Nb3SnC (Cmcm)

This crystal was derived from Nb3SiC (Cmcm; itself a constructed crystal) by replacing Si by Sn.

VASP relaxed the cell in r2SCAN, with PBE PAW potentials (C, Nb_sv, Sn_d), a 520 eV cutoff, Gaussian smearing of 0.1 eV. A copy was also relaxed with PBEsol (GPAW) and the machine-learned potential PET-MAD-S 1.6.

Computing times, on virtual CPUs of a shared Intel Xeon server
Method | k-points | One run
r2SCAN (VASP) | 11×11×4 | not given
PBEsol (GPAW) | 11×11×4 | 4 min on 8 CPUs
PET-MAD-S 1.6 | n/a | under 1 s on 1 CPU
One run is the wall time to compute the 10-atom cell from scratch, at fixed geometry with those k-points, plus any analysis of its bands, orbitals and charges, which differs between methods.

The formation energy's elemental references include diamond-cubic C. The density of states is a broadened average over interpolated bands, and can be 20% or more from the value at the Fermi level itself.

Property | r2SCAN | PBEsol | PET-MAD-S 1.6
Formation energy (eV/atom) | −0.446 | −0.453 | −0.455
Volume per atom (Å³) | 16.31 | 15.89 | 16.37
Bulk modulus (GPa) | n/a | n/a | 154
Density of states at E_F (states/eV per atom) | 0.58 | 0.64 | n/a

It has no band gap in r2SCAN, and the states at the Fermi level are mainly Nb d.

At 0 K, PET-MAD-S 1.6 finds no imaginary vibration in a supercell of 80 atoms.

data_Nb3SnC
_symmetry_space_group_name_H-M 'Cmcm'
_symmetry_Int_Tables_number 63
_cell_length_a 3.307
_cell_length_b 11.439
_cell_length_c 8.623
_cell_angle_alpha 90
_cell_angle_beta 90
_cell_angle_gamma 90
loop_
_atom_site_label
_atom_site_fract_x
_atom_site_fract_y
_atom_site_fract_z
C1 0 0 0
Sn1 0 0.2586 0.25
Nb1 0 0.0333 0.75
Nb2 0 0.6217 0.0455